Relaxed structures from a DFT study of gaseous AlCl(NEtMe); name: chloro(ethylmethylamido)aluminium

They can include metastable forms and fragments. An ion may have rearranged or come apart. Learned potentials proposed many of the starting structures.

The neutral form of AlCl(NEtMe) (1 Al, 3 C, 1 Cl, 8 H and 1 N atoms, doublet), relaxed in ωB97X-D3(BJ):
14
pbc="F F F"
Al 0.57 0.43 -1.911
Cl 2.499 0.346 -2.792
C -1.976 0.377 -0.148
C -0.731 -0.046 0.619
N 0.479 -0.029 -0.191
C 1.65 -0.44 0.575
H -2.168 -0.292 -1.003
H -2.862 0.349 0.505
H -1.879 1.406 -0.534
H -0.597 0.62 1.494
H -0.884 -1.063 1.03
H 2.553 -0.422 -0.051
H 1.818 0.232 1.438
H 1.528 -1.467 0.969

The cation of AlCl(NEtMe) (1 Al, 3 C, 1 Cl, 8 H and 1 N atoms, charge +1, singlet), relaxed in ωB97X-D3(BJ):
14
pbc="F F F"
Al -1.396 0.509 -0.643
Cl -3.055 1.376 -1.4
C 0.344 1.659 0.218
C 0.838 0.223 0.404
N -0.227 -0.638 -0.129
C -0.027 -2.08 -0.083
H 1.027 2.445 0.571
H 0.209 1.923 -0.865
H -0.588 1.866 0.809
H 1.784 0.076 -0.142
H 1.018 0.023 1.474
H 0.865 -2.366 -0.663
H 0.103 -2.42 0.957
H -0.896 -2.597 -0.509

The anion of AlCl(NEtMe) (1 Al, 3 C, 1 Cl, 8 H and 1 N atoms, charge -1, singlet), relaxed in ωB97X-D3(BJ):
14
pbc="F F F"
Al -0.7 0.043 2.461
Cl 0.406 -1.97 2.719
C 0.104 -1.145 -1.186
C 0.791 -0.278 -0.121
N -0.125 0.445 0.734
C -0.669 1.623 0.098
H 0.845 -1.66 -1.824
H -0.549 -0.545 -1.843
H -0.518 -1.908 -0.692
H 1.415 -0.935 0.504
H 1.483 0.433 -0.63
H -1.272 1.403 -0.81
H 0.124 2.341 -0.213
H -1.336 2.153 0.802

The neutral form of Al(NEtMe) (1 Al, 3 C, 8 H and 1 N atoms, singlet), relaxed in ωB97X-D3(BJ):
13
pbc="F F F"
Al 1.312 -0.871 -1.689
C -0.367 -1.628 0.824
C -0.39 -0.125 0.573
N 0.39 0.234 -0.595
C 0.392 1.661 -0.864
H 0.663 -1.987 0.993
H -0.96 -1.894 1.712
H -0.787 -2.181 -0.034
H -0.004 0.403 1.469
H -1.44 0.212 0.452
H 0.823 2.242 -0.026
H 0.996 1.885 -1.763
H -0.628 2.05 -1.051

The cation of Al(NEtMe) (1 Al, 3 C, 8 H and 1 N atoms, charge +1, doublet), relaxed in ωB97X-D3(BJ):
13
pbc="F F F"
Al 0.833 -2.31 0.133
C -0.388 0.019 1.808
C -0.298 0.549 0.384
N 0.265 -0.427 -0.518
C 0.424 -0.044 -1.895
H -0.82 0.78 2.473
H -1.041 -0.868 1.871
H 0.608 -0.231 2.211
H -1.292 0.84 -0.011
H 0.317 1.467 0.321
H -0.546 0.276 -2.317
H 0.83 -0.875 -2.492
H 1.107 0.823 -1.966
